Relaxed structures: K0.5Ag0.5Ta0.5Nb0.5O3/SrTiO3 on K0.5Ag0.5Ta0.5Nb0.5O3(001)

Each layer is strained to the substrate's lattice, and an alloy is one ordered cell. In a superlattice, the layers' middles were held while the interfaces relaxed.

A superlattice of the two layers (Ag6K5Nb5O72Sr13Ta6Ti13), relaxed in r2SCAN:
120
Lattice="5.601 0 0 0 5.601 0 0.0002 0 47.062" pbc="T T T"
O 4.206 1.409 -0.002
O 4.209 4.19 0.007
Ti 2.792 2.795 0.059
Ta 5.594 5.597 0.066
O 0.05 0.01 2.006
Ag 0.038 2.801 1.951
O 2.713 2.795 1.987
K 2.819 5.599 1.98
Nb 0.078 0 4.016
O 1.37 1.417 4.019
O 4.172 1.38 3.962
Ta 2.877 2.799 3.959
O 1.389 4.205 4.007
O 4.19 4.204 3.952
K 2.822 0 5.977
Ag 0.031 2.801 5.981
O 2.801 2.806 5.969
O 5.586 5.593 5.983
Ta 0 0 7.965
O 1.4 1.4 7.963
O 4.2 1.398 7.958
Nb 2.801 2.8 7.965
O 1.401 4.203 7.972
O 4.201 4.201 7.968
K 2.801 0 9.957
O 5.599 0.008 9.955
Ag 0 2.8 9.957
O 2.804 2.795 9.959
Nb 0 0 11.948
Ta 2.801 2.8 11.948
O 1.402 4.202 11.941
O 4.2 4.201 11.945
O 1.401 1.4 11.95
O 4.199 1.399 11.955
K 2.801 0 13.939
Ag 0 2.801 13.939
O 2.797 2.806 13.937
O 0.003 5.593 13.941
O 1.367 1.442 15.864
O 4.183 1.404 15.93
Nb 2.795 2.729 15.929
O 1.428 4.245 15.934
Ta 0.01 5.534 15.936
O 4.209 4.204 15.986
O 0.066 0.116 17.916
Ag 0.001 2.742 17.917
O 2.692 2.741 17.93
K 2.803 5.573 17.898
O 4.39 4.011 19.723
O 4.052 1.207 19.942
Ta 2.771 2.801 19.92
Nb 5.557 5.577 19.924
O 1.61 4.359 19.986
O 1.323 1.484 20.09
O 2.978 2.886 21.866
O 5.452 5.463 21.856
Sr 2.815 0.017 22.009
Ag 0.029 2.808 22.049
O 1.342 1.404 23.686
Ti 0.102 0.003 23.846
O 1.411 4.255 23.815
O 4.115 1.361 23.921
Ti 2.917 2.814 23.851
O 4.161 4.198 24.018
Sr 0.021 2.793 25.735
Sr 2.802 0.001 25.798
O 0.148 0.064 25.769
O 2.653 2.741 25.77
O 4.241 1.402 27.634
O 4.24 4.211 27.583
Ti 2.723 2.789 27.714
Ti 5.522 5.6 27.705
O 1.441 1.404 27.838
O 1.437 4.196 27.782
O 2.959 2.821 29.645
Sr 5.575 2.801 29.642
O 5.477 5.584 29.644
Sr 2.778 5.594 29.657
O 1.4 1.401 31.484
O 1.401 4.201 31.484
Ti 0 0 31.58
Ti 2.801 2.8 31.58
O 4.201 1.4 31.677
O 4.201 4.2 31.677
O 0.14 0 33.516
Sr 2.799 0 33.516
Sr 0.002 2.8 33.516
O 2.661 2.801 33.516
O 4.201 1.4 35.355
O 4.201 4.2 35.355
Ti 0 0 35.451
O 1.4 1.401 35.547
Ti 2.801 2.8 35.451
O 1.401 4.201 35.547
Sr 2.803 0 37.386
O 5.462 0 37.386
O 2.94 2.8 37.386
Sr 5.599 2.801 37.386
O 1.368 1.397 39.226
O 1.37 4.207 39.229
Ti 2.871 2.798 39.336
Ti 0.067 5.599 39.307
O 4.171 1.402 39.414
O 4.173 4.198 39.416
O 0.131 0.004 41.255
Sr 0.002 2.798 41.25
O 2.673 2.799 41.255
Sr 2.792 5.599 41.258
O 4.232 1.395 43.112
O 4.233 4.208 43.107
Ti 2.718 2.797 43.22
Ti 5.526 5.598 43.164
O 1.43 1.404 43.274
O 1.429 4.199 43.268
O 2.915 2.807 45.133
Sr 5.563 2.798 45.121
Sr 2.781 5.597 45.113
O 5.513 5.598 45.12
O 1.416 1.399 46.942
O 1.417 4.204 46.949
